Relaxed point defects in Cu2CdSnSe3Te (Cm)

Each is one defect in a periodic cell, named by the atoms that it adds and removes. Nearby atoms may have rearranged, and its site needn't be the most stable one. Unless it was free, the lattice is the bulk crystal's, which may come from another functional.

One Te vacancy (Cd6Cu12Se18Sn6Te5, charge -2), loosely relaxed in r2SCAN:
47
Lattice="4.1729 -8.4079 5.8414 -4.1729 -8.4079 -5.8414 8.4723 4.2039 -5.8639" pbc="T T T"
Sn 2.662 -4.211 -8.928
Sn 6.275 -8.495 -8.568
Se 6.253 -6.268 -7.075
Se 2.111 -6.161 -7.114
Se 6.246 -2.134 -7.099
Cu 0.021 -6.378 -5.889
Cu 8.363 -6.399 -5.877
Cu 8.363 -2.011 -5.908
Cu 4.158 -6.162 -5.837
Cu 4.157 -2.22 -5.841
Cu 4.267 -10.677 -5.702
Se -0.053 -8.401 -4.57
Te 4.209 -8.39 -4.542
Se 8.406 -8.386 -4.476
Te -0.077 -4.206 -4.543
Te 8.419 -4.198 -4.517
Te 4.232 -0.01 -4.538
Se 8.421 -0.049 -4.472
Se 4.222 -4.192 -4.447
Se 4.415 -12.627 -4.321
Cd 2.263 -12.61 -2.836
Cd -1.973 -8.418 -2.778
Sn 1.985 -8.413 -2.848
Cd 2.115 -4.217 -2.825
Sn 6.247 -4.197 -2.811
Cd 6.366 -8.451 -2.736
Sn 10.422 -8.318 -2.73
Cd 6.389 0.057 -2.731
Se 6.292 -10.653 -1.299
Se 2.066 -14.764 -1.214
Se 2.006 -10.481 -1.228
Se 2.05 -6.341 -1.22
Se 6.361 -6.238 -1.197
Se 6.377 -2.156 -1.196
Se 2.134 -2.063 -1.219
Se 10.59 -6.155 -1.094
Se 10.533 -2.263 -1.107
Cu -0.004 -14.259 -0.267
Cu 0.067 -2.595 -0.268
Cu 4.171 -10.479 -0.124
Cu 4.2 -6.388 -0.044
Cu 4.254 -2.039 0.012
Cu 8.455 -6.149 0.106
Se 4.196 -8.449 1.226
Te 4.173 -4.224 1.33
Cd 2.218 -8.416 2.999
Sn 6.163 -8.409 2.967

One Cd vacancy (Cd5Cu12Se18Sn6Te6, charge -2), relaxed in r2SCAN:
47
Lattice="4.1729 -8.4079 5.8414 -4.1729 -8.4079 -5.8414 8.4723 4.2039 -5.8639" pbc="T T T"
Te 4.506 -4.199 -10.149
Sn 2.187 -4.203 -8.75
Sn 6.278 -8.357 -8.602
Sn 6.28 -0.03 -8.602
Se 6.355 -6.258 -7.195
Se 6.345 -2.132 -7.195
Se 2.118 -6.219 -7.086
Se 6.394 -10.474 -7.047
Cu 8.377 -6.451 -5.92
Cu 4.302 -6.213 -5.95
Cu 4.318 -2.222 -5.92
Cu 8.377 -1.975 -5.929
Cu 4.269 -10.616 -5.85
Cu 0.05 -6.474 -5.811
Cu 8.466 -10.504 -5.743
Cu 8.476 2.093 -5.729
Te 8.407 -4.211 -4.583
Te 4.191 -0.023 -4.555
Se 4.263 -12.607 -4.467
Te 4.167 -8.387 -4.549
Se 8.48 -8.403 -4.488
Te -0.054 -4.204 -4.53
Se 4.248 -4.22 -4.521
Se 8.484 -0.02 -4.492
Se -0.135 -8.399 -4.417
Sn 1.906 -8.403 -2.911
Sn 6.247 -4.188 -2.859
Cd 2.172 -12.599 -2.799
Cd 6.392 -8.42 -2.83
Cd 2.17 -4.201 -2.819
Cd 10.597 -4.197 -2.815
Cd 6.413 0.02 -2.811
Se 6.315 -10.583 -1.25
Se 2.091 -14.756 -1.203
Se 2.058 -10.423 -1.242
Se 2.073 -6.375 -1.249
Se 10.58 -6.322 -1.194
Se 6.321 -6.237 -1.242
Se 6.308 -2.158 -1.222
Se 2.095 -2.038 -1.218
Cu 4.187 -10.419 -0.044
Cu 4.193 -6.412 -0.022
Cu 8.445 -6.193 0
Cu 4.209 -1.926 0.048
Se 4.202 -8.42 1.337
Te 4.127 -4.206 1.317
Sn 6.196 -8.39 3.022

One Sn vacancy (Cd6Cu12Se18Sn5Te6, charge -4), loosely relaxed in r2SCAN:
47
Lattice="4.1729 -8.4079 5.8414 -4.1729 -8.4079 -5.8414 8.4723 4.2039 -5.8639" pbc="T T T"
Te 4.309 -4.196 -10.352
Sn 6.322 -8.369 -8.68
Se 6.382 -6.342 -7.07
Se 6.369 -2.055 -7.083
Se 2.168 -6.208 -7.036
Cu 4.256 -2.238 -5.864
Cu 4.275 -10.485 -5.756
Cu 0.041 -6.488 -5.799
Cu 4.289 -6.339 -5.764
Te 8.397 -4.228 -4.616
Se 4.226 -12.594 -4.499
Se 8.43 -8.417 -4.465
Te 0.009 -4.213 -4.528
Se 4.238 -4.233 -4.488
Te 4.19 -0.013 -4.51
Se 0.286 -8.399 -4.444
Te 3.901 -8.407 -4.372
Se 8.439 0.006 -4.448
Sn 6.242 -12.601 -2.85
Cd -1.732 -8.43 -2.904
Cd 6.186 -8.417 -2.95
Sn 10.474 -8.436 -2.871
Sn 6.254 -4.2 -2.845
Cd 2.155 -12.417 -2.684
Cd 2.174 -4.393 -2.684
Cd 6.386 0.005 -2.72
Se 2.09 -10.269 -1.338
Se 2.052 -6.52 -1.317
Se 10.523 -6.353 -1.259
Se 10.521 -2.047 -1.258
Se 2.121 -14.734 -1.247
Se 6.294 -10.559 -1.23
Se 6.283 -6.263 -1.243
Se 6.315 -2.184 -1.187
Se 2.109 -2.069 -1.247
Cu 0.127 -10.694 -0.089
Cu 4.085 -10.438 -0.077
Cu 4.078 -6.393 -0.1
Cu 0.083 -6.152 -0.053
Cu 0.006 -14.603 -0.004
Cu 8.398 -6.194 -0.007
Cu 0.004 -2.208 0.002
Cu 4.178 -1.917 0.077
Se 4.205 -8.413 1.276
Te 4.169 -4.215 1.303
Cd 2.144 -8.389 2.977
Sn 6.137 -8.4 3.032

One Sn vacancy (Cd6Cu12Se18Sn5Te6, charge -2, atomic moments summing to 1.6 μB), relaxed in r2SCAN:
47
Lattice="4.1729 -8.4079 5.8414 -4.1729 -8.4079 -5.8414 8.4723 4.2039 -5.8639" pbc="T T T"
Te 4.293 -4.202 -10.356
Sn 6.294 -8.401 -8.684
Se 6.325 -10.45 -7.061
Se 6.356 -6.372 -7.068
Se 6.378 -2.058 -7.097
Se 2.137 -6.229 -7.041
Cu 8.473 -10.399 -5.856
Cu 4.266 -2.234 -5.873
Cu 4.24 -10.499 -5.758
Cu -0.001 -6.517 -5.793
Cu 4.285 -6.298 -5.76
Te 8.404 -4.221 -4.611
Se 4.239 -12.6 -4.495
Se 8.415 -8.404 -4.484
Te -0.014 -4.239 -4.545
Se 4.238 -4.214 -4.491
Te 4.199 -0.007 -4.535
Se 8.446 -0.009 -4.483
Se 0.288 -8.408 -4.419
Te 3.897 -8.393 -4.386
Cd -1.768 -8.429 -2.895
Cd 6.198 -8.41 -2.927
Sn 10.448 -8.422 -2.859
Sn 6.258 -4.201 -2.853
Cd 10.605 -4.189 -2.856
Sn 6.25 -12.612 -2.844
Cd 6.386 0.001 -2.756
Cd 2.17 -12.452 -2.719
Cd 2.167 -4.356 -2.717
Se 2.111 -10.324 -1.289
Se 2.125 -6.474 -1.281
Se 10.539 -6.356 -1.253
Se 2.095 -2.061 -1.261
Se 2.095 -14.741 -1.248
Se 6.309 -10.562 -1.241
Se 6.308 -6.251 -1.244
Se 6.296 -2.178 -1.204
Cu 0.1 -10.68 -0.089
Cu 4.126 -10.449 -0.063
Cu 0.105 -6.169 -0.069
Cu 4.138 -6.386 -0.049
Cu 8.418 -6.188 -0.017
Cu 0.011 -2.206 0.009
Cu 4.154 -1.88 0.054
Se 4.215 -8.418 1.323
Te 4.161 -4.174 1.288
Sn 6.183 -8.399 3.016

One Sn vacancy (Cd6Cu12Se18Sn5Te6, charge -3, atomic moments summing to 0.8 μB), loosely relaxed in r2SCAN:
47
Lattice="4.1729 -8.4079 5.8414 -4.1729 -8.4079 -5.8414 8.4723 4.2039 -5.8639" pbc="T T T"
Te 4.3 -4.197 -10.358
Sn 6.315 -8.38 -8.683
Se 6.37 -6.357 -7.066
Se 6.375 -2.06 -7.083
Se 2.153 -6.221 -7.047
Cu 4.259 -2.244 -5.867
Cu 4.268 -10.461 -5.77
Cu 0.009 -6.508 -5.832
Cu 4.282 -6.353 -5.762
Te 8.393 -4.231 -4.599
Se 4.238 -12.579 -4.51
Se 8.422 -8.428 -4.463
Te -0.004 -4.238 -4.548
Se 4.242 -4.241 -4.499
Te 4.205 -0.011 -4.529
Se 8.45 0.003 -4.47
Se 0.267 -8.384 -4.43
Te 3.879 -8.407 -4.342
Sn 6.246 -12.608 -2.85
Cd -1.764 -8.44 -2.892
Cd 6.184 -8.411 -2.944
Sn 10.466 -8.438 -2.865
Sn 6.245 -4.201 -2.835
Cd 2.172 -12.413 -2.722
Cd 2.175 -4.392 -2.721
Cd 6.397 0.003 -2.744
Se 2.101 -14.726 -1.266
Se 2.085 -10.306 -1.284
Se 2.095 -6.489 -1.269
Se 10.534 -6.357 -1.262
Se 2.096 -2.072 -1.273
Se 10.519 -2.046 -1.255
Se 6.301 -10.564 -1.237
Se 6.295 -6.26 -1.233
Se 6.309 -2.171 -1.191
Cu 0.105 -10.698 -0.058
Cu 4.106 -10.447 -0.073
Cu 0.004 -14.604 -0.004
Cu 4.111 -6.385 -0.042
Cu 0.097 -6.169 -0.04
Cu 8.414 -6.184 -0.012
Cu 0.009 -2.201 0.003
Cu 4.152 -1.866 0.047
Se 4.223 -8.423 1.311
Te 4.168 -4.167 1.286
Cd 2.14 -8.392 2.988
Sn 6.178 -8.397 3.021

One Sn vacancy (Cd6Cu12Se18Sn5Te6, charge -1, atomic moments summing to 0.7 μB), relaxed in r2SCAN:
47
Lattice="4.1729 -8.4079 5.8414 -4.1729 -8.4079 -5.8414 8.4723 4.2039 -5.8639" pbc="T T T"
Te 4.293 -4.2 -10.363
Sn 6.288 -8.4 -8.684
Se 6.326 -10.448 -7.066
Se 6.358 -6.374 -7.062
Se 6.383 -2.058 -7.092
Se 2.145 -6.235 -7.044
Cu 8.471 -10.395 -5.857
Cu 4.266 -2.237 -5.873
Cu 4.245 -10.497 -5.772
Cu -0.009 -6.533 -5.831
Cu 4.29 -6.316 -5.753
Te -0.02 -4.261 -4.562
Te 8.402 -4.225 -4.608
Se 4.24 -12.59 -4.496
Se 8.405 -8.408 -4.482
Se 4.234 -4.222 -4.496
Te 4.206 -0.006 -4.544
Se 8.447 -0.009 -4.496
Se 0.276 -8.395 -4.416
Te 3.888 -8.406 -4.369
Cd -1.783 -8.429 -2.882
Cd 6.194 -8.403 -2.913
Sn 10.446 -8.423 -2.858
Cd 10.601 -4.193 -2.853
Sn 6.254 -12.613 -2.843
Sn 6.249 -4.203 -2.847
Cd 6.39 0 -2.765
Cd 2.171 -12.452 -2.735
Cd 2.162 -4.351 -2.732
Se 2.082 -14.738 -1.258
Se 2.116 -10.338 -1.265
Se 2.137 -6.464 -1.267
Se 10.541 -6.356 -1.254
Se 2.092 -2.061 -1.264
Se 6.31 -10.563 -1.239
Se 6.307 -6.247 -1.232
Se 6.296 -2.172 -1.206
Cu 0.104 -10.685 -0.077
Cu 4.133 -10.447 -0.053
Cu 0.118 -6.175 -0.061
Cu 4.138 -6.384 -0.031
Cu 8.424 -6.179 -0.017
Cu 0.013 -2.202 0.009
Cu 4.151 -1.856 0.043
Se 4.22 -8.416 1.337
Te 4.155 -4.153 1.281
Sn 6.202 -8.401 3.009

One interstitial Se atom (Cd6Cu12Se19Sn6Te6, charge -2), loosely relaxed in r2SCAN:
49
Lattice="4.1729 -8.4079 5.8414 -4.1729 -8.4079 -5.8414 8.4723 4.2039 -5.8639" pbc="T T T"
Te 4.186 -4.18 -10.596
Sn 2.169 -4.17 -8.69
Sn 6.319 -8.389 -8.459
Sn 6.511 0.023 -8.269
Se 6.032 -5.784 -7.603
Se 2.094 -6.213 -7.076
Se 6.548 -2.078 -6.811
Se 7.547 -8.375 -6.157
Cu 4.279 -6.082 -5.985
Cu 4.259 -10.653 -5.87
Cu -0.041 -6.313 -5.88
Cu 4.317 -2.228 -5.778
Te 4.662 -8.345 -4.747
Te 8.375 -4.523 -4.696
Se 0.166 -8.319 -4.58
Se 8.575 -0.114 -4.463
Te 4.255 0.027 -4.53
Se 4.236 -12.562 -4.378
Te -0.044 -4.159 -4.437
Se 4.294 -4.217 -4.42
Se 8.747 -9.043 -3.813
Sn 2.324 -8.323 -3.068
Cd -2.03 -7.832 -3.119
Cd 2.09 -12.58 -2.787
Cd 2.223 -4.186 -2.777
Sn 6.357 -4.17 -2.835
Cd 6.505 0.027 -2.816
Cd 6.526 -8.4 -2.599
Se 10.115 -2.545 -1.725
Se 2.067 -10.311 -1.356
Se 2.138 -6.386 -1.284
Se 1.978 -14.778 -1.246
Se 6.335 -6.175 -1.173
Se 6.305 -2.113 -1.209
Se 2.106 -2.022 -1.21
Se 6.304 -10.642 -1.105
Se 10.594 -6.27 -1.058
Cu -0.267 -10.36 -0.754
Cu -0.41 -14.901 -0.577
Cu 4.121 -10.442 -0.033
Cu 4.185 -6.337 -0.022
Cu 4.204 -1.963 0.006
Cu 8.42 -6.122 0.077
Cu 0.089 -2.326 0.126
Cu 0.189 -6.388 0.208
Se 4.312 -8.394 1.242
Te 4.09 -4.164 1.319
Cd 2.189 -8.828 2.726
Sn 6.235 -8.401 2.998

One interstitial Se atom (Cd6Cu12Se19Sn6Te6, charge -1, atomic moments summing to 0.8 μB), loosely relaxed in r2SCAN:
49
Lattice="4.1729 -8.4079 5.8414 -4.1729 -8.4079 -5.8414 8.4723 4.2039 -5.8639" pbc="T T T"
Te 4.232 -4.259 -10.524
Sn 6.385 -8.43 -8.508
Sn 6.481 -0.03 -8.38
Se 5.984 -5.861 -7.566
Se 2.095 -6.216 -7.115
Se 6.518 -2.09 -6.856
Cu 8.202 -10.583 -6.184
Se 7.618 -8.221 -6.225
Cu 4.222 -6.075 -5.953
Cu 4.264 -10.643 -5.867
Cu -0.021 -6.312 -5.917
Cu 4.285 -2.224 -5.829
Te 4.517 -8.338 -4.709
Se 0.172 -8.321 -4.614
Te 8.412 -4.437 -4.622
Te -0.047 -4.16 -4.495
Te 4.234 -0.001 -4.532
Se 4.232 -12.57 -4.404
Se 4.268 -4.19 -4.443
Se 8.594 -0.133 -4.442
Se 8.657 -9.153 -3.855
Cd -1.949 -7.926 -3.081
Sn 2.254 -8.307 -3.04
Sn 6.312 -12.577 -2.862
Cd 2.095 -12.563 -2.799
Cd 2.196 -4.163 -2.791
Sn 6.308 -4.195 -2.84
Cd 6.493 0.016 -2.836
Cd 6.454 -8.406 -2.643
Se 10.292 -2.5 -1.525
Se 2.063 -10.294 -1.373
Se 2.027 -14.759 -1.26
Se 2.146 -6.365 -1.293
Se 6.354 -6.202 -1.181
Se 6.33 -2.135 -1.235
Se 2.116 -2.015 -1.207
Se 6.286 -10.636 -1.135
Se 10.589 -6.373 -1.062
Cu -0.297 -10.186 -0.743
Cu 4.122 -10.406 -0.055
Cu 4.206 -6.38 -0.038
Cu 4.228 -1.97 -0.023
Cu 0.172 -6.349 0.149
Cu 8.429 -6.151 0.091
Cu 0.09 -2.359 0.109
Se 4.269 -8.402 1.276
Te 4.123 -4.185 1.269
Cd 2.192 -8.792 2.857
Sn 6.22 -8.402 2.994

One interstitial Te atom (Cd6Cu12Se18Sn6Te7, charge -2), loosely relaxed in r2SCAN:
49
Lattice="4.1729 -8.4079 5.8414 -4.1729 -8.4079 -5.8414 8.4723 4.2039 -5.8639" pbc="T T T"
Te 4.265 -4.275 -10.319
Sn 2.104 -4.209 -8.608
Sn 6.249 -8.356 -8.503
Se 2.248 -6.353 -7.126
Se 6.418 -6.289 -6.997
Te 6.647 -0.013 -7.038
Se 6.328 -10.388 -6.93
Se 6.183 -2.667 -6.925
Cu 0.113 -6.626 -6.02
Cu 8.323 -2.019 -5.96
Cu 8.287 1.997 -5.945
Cu 4.295 -6.22 -5.799
Cu 4.19 -10.595 -5.744
Cu 8.481 -6.379 -5.677
Cu 4.108 -2.465 -5.714
Te 0.096 -4.411 -4.762
Te 4.355 -0.047 -4.722
Se 0.14 -8.534 -4.584
Se 8.484 -8.531 -4.572
Se 8.581 -0.025 -4.487
Te 4.277 -8.396 -4.434
Te 8.415 -4.115 -4.428
Se 4.146 -4.344 -4.263
Se 4.13 -12.497 -4.233
Cd -1.907 -8.532 -2.965
Sn 2.201 -0.081 -2.891
Cd 6.481 -0.082 -2.875
Sn 2.05 -8.4 -2.819
Cd 6.613 -8.379 -2.775
Sn 6.243 -4.239 -2.757
Cd 1.936 -4.227 -2.729
Cd 2.077 -12.642 -2.59
Se 2.1 -14.905 -1.206
Se 6.339 -10.532 -1.223
Se 2.09 -10.398 -1.158
Se 2.023 -6.403 -1.157
Se 6.285 -2.172 -1.183
Se 1.996 -2.073 -1.175
Se 6.255 -6.269 -1.142
Se 10.28 -5.625 -0.904
Cu 0.02 -14.754 0.017
Cu 4.252 -10.469 0.013
Cu 4.141 -6.445 0.035
Cu 4.141 -2.184 -0.017
Cu 8.21 -6.033 0.244
Se 4.287 -8.443 1.36
Te 4.117 -4.289 1.446
Sn 2.072 -11.277 2.16
Cd 2.249 -8.13 3.03

One interstitial Te atom (Cd6Cu12Se18Sn6Te7, charge -1, atomic moments summing to 0.7 μB), loosely relaxed in r2SCAN:
49
Lattice="4.1729 -8.4079 5.8414 -4.1729 -8.4079 -5.8414 8.4723 4.2039 -5.8639" pbc="T T T"
Te 4.268 -4.216 -10.315
Sn 2.088 -4.204 -8.615
Sn 6.307 -8.38 -8.53
Se 2.245 -6.325 -7.114
Se 6.318 -10.413 -6.975
Se 6.385 -6.319 -7.026
Te 6.639 0.002 -7.027
Se 6.211 -2.643 -6.89
Cu 0.111 -6.633 -6.026
Cu 8.323 -1.991 -5.907
Cu 4.204 -10.594 -5.752
Cu 4.287 -6.225 -5.791
Cu 8.316 1.979 -5.835
Cu 8.468 -6.407 -5.747
Cu 4.14 -2.416 -5.673
Te 0.089 -4.404 -4.78
Se 0.124 -8.528 -4.577
Se 8.487 -8.526 -4.588
Te 4.273 -0.034 -4.621
Te 8.415 -4.157 -4.462
Te 4.267 -8.4 -4.442
Se 8.553 -0.028 -4.397
Se 4.133 -12.495 -4.253
Se 4.149 -4.34 -4.277
Cd -1.905 -8.536 -2.939
Sn 2.11 -0.079 -2.863
Sn 2.04 -8.388 -2.822
Cd 6.599 -8.373 -2.799
Sn 6.239 -4.229 -2.775
Cd 6.425 -0.073 -2.816
Cd 1.942 -4.223 -2.744
Cd 2.084 -12.635 -2.607
Se 2.102 -14.895 -1.211
Se 6.388 -10.531 -1.235
Se 2.093 -10.396 -1.177
Se 2.03 -6.387 -1.159
Se 6.274 -6.259 -1.165
Se 6.297 -2.189 -1.177
Se 2.002 -2.081 -1.167
Se 10.351 -5.665 -0.815
Cu 0.006 -14.724 -0.027
Cu 4.276 -10.477 -0.037
Cu 4.157 -6.438 0.02
Cu 4.153 -2.163 -0.024
Cu 8.22 -6.05 0.234
Se 4.27 -8.455 1.324
Te 4.133 -4.278 1.417
Sn 2.088 -11.305 2.108
Cd 2.239 -8.209 3.026

One interstitial Cu atom (Cd6Cu13Se18Sn6Te6, charge +1), relaxed in r2SCAN:
49
Lattice="4.1729 -8.4079 5.8414 -4.1729 -8.4079 -5.8414 8.4723 4.2039 -5.8639" pbc="T T T"
Te 4.237 -4.185 -10.422
Sn 6.22 -8.255 -8.703
Cd 6.435 -4.177 -8.677
Se 2.157 -6.235 -7.075
Se 6.346 -2.046 -7.073
Se 6.361 -6.293 -7.036
Cu 4.247 -10.647 -5.854
Cu 8.471 -6.423 -5.85
Cu 0.071 -6.402 -5.844
Cu 4.25 -6.181 -5.843
Cu 4.257 -2.233 -5.849
Cu 8.468 1.99 -5.836
Te 4.227 -8.417 -4.58
Te 8.357 -4.202 -4.566
Se 4.265 -12.618 -4.497
Se 0.043 -8.394 -4.485
Se 8.456 -8.406 -4.498
Te -0.027 -4.195 -4.526
Se 4.216 -4.206 -4.48
Te 4.189 -0.024 -4.548
Se 8.435 -0.015 -4.529
Sn 2.059 -8.405 -2.856
Cd 2.231 -12.583 -2.787
Sn 6.259 -12.6 -2.838
Cd 6.392 -8.399 -2.802
Sn 10.453 -8.434 -2.85
Cd 10.454 -4.414 -2.779
Cd 2.164 -4.215 -2.788
Sn 6.2 -4.221 -2.826
Sn 2.089 -0.015 -2.779
Cd 6.383 0.019 -2.812
Se 10.576 -1.991 -1.316
Se 2.133 -14.754 -1.216
Se 6.327 -10.557 -1.226
Se 2.086 -10.425 -1.221
Se 2.108 -6.381 -1.222
Se 10.502 -6.443 -1.164
Se 6.277 -6.252 -1.198
Se 6.344 -2.163 -1.248
Se 2.095 -2.057 -1.194
Cu 4.197 -10.457 -0.088
Cu 4.242 -1.877 -0.117
Cu 0.018 -14.581 -0.032
Cu 4.191 -6.418 0.048
Cu -0.002 -6.199 -0.032
Cu 8.374 -6.211 0.021
Te 4.162 -4.123 1.32
Se 4.21 -8.464 1.431
Cu 3.416 -6.381 2.464

One interstitial Cd atom (Cd7Cu12Se18Sn6Te6, charge +2), relaxed in r2SCAN:
49
Lattice="4.1729 -8.4079 5.8414 -4.1729 -8.4079 -5.8414 8.4723 4.2039 -5.8639" pbc="T T T"
Te 4.217 -4.202 -10.424
Cd 6.424 -4.119 -8.713
Sn 6.283 -8.088 -8.558
Se 2.133 -6.207 -7.088
Se 6.332 -2.027 -7.074
Se 6.359 -6.146 -6.938
Cu 4.331 -10.575 -5.924
Cu 8.44 -10.406 -5.907
Cu 0.047 -6.416 -5.87
Cu 4.24 -2.203 -5.857
Cu 4.194 -6.147 -5.833
Te 4.228 -8.383 -4.594
Te -0.053 -4.199 -4.58
Se 4.262 -12.541 -4.518
Se 0.009 -8.412 -4.527
Se 8.434 -8.435 -4.499
Te 8.408 -4.263 -4.494
Se 4.239 -4.164 -4.498
Te 4.172 0 -4.546
Se 8.497 0.011 -4.464
Sn 2.03 -8.463 -2.933
Sn 10.451 -8.432 -2.875
Cd 2.141 -4.043 -2.889
Cd 2.231 -12.614 -2.819
Sn 6.246 -12.572 -2.848
Cd 6.374 -8.389 -2.801
Sn 6.18 -4.128 -2.793
Cd 6.358 0.036 -2.799
Cd 10.641 -4.527 -2.675
Se 2.098 -6.326 -1.411
Se 10.555 -1.967 -1.373
Se 2.079 -10.435 -1.252
Se 2.102 -14.724 -1.212
Se 6.317 -10.54 -1.231
Se 6.335 -6.204 -1.232
Se 6.343 -2.109 -1.205
Se 2.074 -1.991 -1.229
Se 10.494 -6.517 -1.1
Cu 4.191 -10.434 -0.087
Cu 4.251 -6.419 -0.096
Cu -0.022 -6.234 -0.097
Cu 4.206 -1.957 -0.084
Cu 0.039 -10.673 0.004
Cu 0.01 -2.231 0.01
Cu 8.369 -6.163 0.082
Te 4.127 -4.133 1.316
Se 4.196 -8.462 1.351
Cd 2.111 -6.41 1.47
Sn 6.217 -8.341 3.038

One interstitial Cd atom (Cd7Cu12Se18Sn6Te6, charge +1, atomic moments summing to 0.7 μB), relaxed in r2SCAN:
49
Lattice="4.1729 -8.4079 5.8414 -4.1729 -8.4079 -5.8414 8.4723 4.2039 -5.8639" pbc="T T T"
Te 4.224 -4.219 -10.422
Sn 6.216 -7.975 -8.425
Se 2.165 -6.228 -7.091
Se 6.318 -2.03 -7.101
Se 6.393 -5.904 -6.806
Cu 4.335 -10.625 -5.939
Cu 0.069 -6.418 -5.892
Cu 4.234 -2.199 -5.872
Cu 4.208 -6.111 -5.79
Se 0.025 -8.417 -4.555
Te 4.243 -8.397 -4.634
Te -0.049 -4.208 -4.58
Se 4.254 -12.579 -4.516
Se 8.443 -8.432 -4.536
Te 8.458 -4.245 -4.473
Te 4.176 -0.006 -4.542
Se 8.465 -0.025 -4.537
Se 4.21 -4.126 -4.449
Sn 2.047 -8.466 -2.953
Sn 6.246 -12.594 -2.855
Sn 10.44 -8.434 -2.881
Cd -2.033 -8.311 -2.876
Cd 2.192 -12.644 -2.845
Cd 6.388 -8.396 -2.833
Sn 6.202 -4.153 -2.803
Cd 2.116 -4.08 -2.845
Cd 6.406 0.011 -2.834
Cd 10.666 -4.498 -2.637
Se 2.089 -6.36 -1.393
Se 10.567 -2.069 -1.364
Se 6.313 -10.547 -1.251
Se 2.101 -10.45 -1.281
Se 2.109 -14.749 -1.223
Se 6.3 -6.233 -1.245
Se 6.348 -2.125 -1.222
Se 2.065 -1.991 -1.229
Se 10.488 -6.53 -1.116
Cu -0.024 -14.63 -0.059
Cu 4.194 -10.434 -0.084
Cu 4.205 -6.395 -0.058
Cu -0.034 -6.246 -0.094
Cu 4.207 -1.969 -0.103
Cu 0.075 -10.643 -0.003
Cu 8.35 -6.188 0.05
Cu 0.006 -2.235 0.007
Se 4.181 -8.455 1.337
Te 4.115 -4.122 1.319
Cd 2.08 -6.289 1.572
Sn 6.204 -8.363 3.01

One interstitial Sn atom (Cd6Cu12Se18Sn7Te6, charge +2), relaxed in r2SCAN:
49
Lattice="4.1729 -8.4079 5.8414 -4.1729 -8.4079 -5.8414 8.4723 4.2039 -5.8639" pbc="T T T"
Te 4.221 -4.188 -10.424
Cd 6.425 -4.121 -8.724
Sn 6.314 -8.12 -8.556
Se 6.372 -10.344 -7.075
Se 2.135 -6.211 -7.091
Se 6.303 -2.027 -7.098
Se 6.335 -6.149 -6.967
Cu 4.31 -10.6 -5.872
Cu 8.457 -10.386 -5.88
Cu 0.065 -6.415 -5.877
Cu 4.225 -2.195 -5.866
Cu 8.382 -2.078 -5.949
Cu 4.19 -6.146 -5.83
Te 4.214 -8.386 -4.595
Te -0.062 -4.201 -4.589
Se 4.259 -12.562 -4.496
Se 0.007 -8.402 -4.538
Se 8.437 -8.416 -4.499
Te 8.328 -4.319 -4.482
Se 4.202 -4.157 -4.51
Te 4.189 0.002 -4.547
Se 8.495 0.069 -4.473
Sn 2.024 -8.498 -2.953
Sn 6.259 -12.579 -2.851
Sn 10.445 -8.409 -2.871
Cd 2.117 -4.035 -2.901
Cd 2.249 -12.614 -2.77
Cd 6.374 -8.392 -2.814
Sn 6.123 -4.154 -2.787
Cd 6.38 0.034 -2.806
Cd 10.587 -4.437 -2.603
Se 2.122 -6.34 -1.46
Se 2.105 -14.743 -1.199
Se 6.318 -10.542 -1.246
Se 2.072 -10.428 -1.23
Se 6.37 -6.224 -1.231
Se 6.353 -2.114 -1.221
Se 2.086 -1.996 -1.235
Se 10.517 -6.496 -1.098
Cu 4.203 -10.445 -0.101
Cu 4.31 -6.475 -0.095
Cu 4.222 -1.934 -0.116
Cu 0 -10.682 -0.031
Cu 0.034 -2.189 0.007
Cu 8.4 -6.168 0.08
Te 4.2 -4.063 1.313
Se 4.219 -8.518 1.369
Sn 2.11 -6.388 1.373
Sn 6.238 -8.35 3.03

One interstitial Sn atom (Cd6Cu12Se18Sn7Te6, charge +1, atomic moments summing to 0.7 μB), loosely relaxed in r2SCAN:
49
Lattice="4.1729 -8.4079 5.8414 -4.1729 -8.4079 -5.8414 8.4723 4.2039 -5.8639" pbc="T T T"
Te 4.237 -4.219 -10.414
Sn 6.308 -8.035 -8.444
Se 6.348 -10.474 -7.05
Se 2.146 -6.23 -7.088
Se 6.306 -2.036 -7.106
Se 6.349 -5.958 -6.844
Cu 4.281 -10.631 -5.855
Cu 8.444 -10.428 -5.899
Cu 0.06 -6.408 -5.885
Cu 4.227 -2.192 -5.869
Cu 8.388 -2.058 -5.925
Cu 4.184 -6.112 -5.791
Se 0.017 -8.403 -4.559
Te 4.227 -8.389 -4.618
Te -0.061 -4.203 -4.583
Se 4.255 -12.597 -4.483
Se 8.449 -8.437 -4.536
Se 4.182 -4.126 -4.462
Te 4.19 0.002 -4.548
Se 8.47 0.037 -4.538
Te 8.373 -4.285 -4.444
Sn 2.03 -8.496 -2.96
Sn 6.268 -12.6 -2.853
Sn 10.435 -8.424 -2.875
Cd -2.025 -8.325 -2.867
Cd 2.098 -4.059 -2.855
Cd 2.203 -12.632 -2.801
Cd 6.395 -8.405 -2.843
Sn 6.156 -4.169 -2.8
Cd 6.423 0.03 -2.847
Cd 10.586 -4.425 -2.57
Se 2.102 -6.364 -1.434
Se 6.32 -10.549 -1.26
Se 6.356 -6.253 -1.259
Se 6.363 -2.112 -1.259
Se 2.098 -14.754 -1.21
Se 2.069 -10.443 -1.246
Se 2.078 -1.982 -1.238
Se 10.507 -6.516 -1.116
Cu 4.232 -1.916 -0.16
Cu 4.2 -10.457 -0.117
Cu 4.29 -6.443 -0.089
Cu 0.017 -10.65 0.002
Cu 0.026 -2.202 -0.011
Cu 8.387 -6.182 0.051
Te 4.244 -4.059 1.231
Se 4.198 -8.517 1.344
Sn 2.119 -6.289 1.459
Sn 6.21 -8.358 3.003
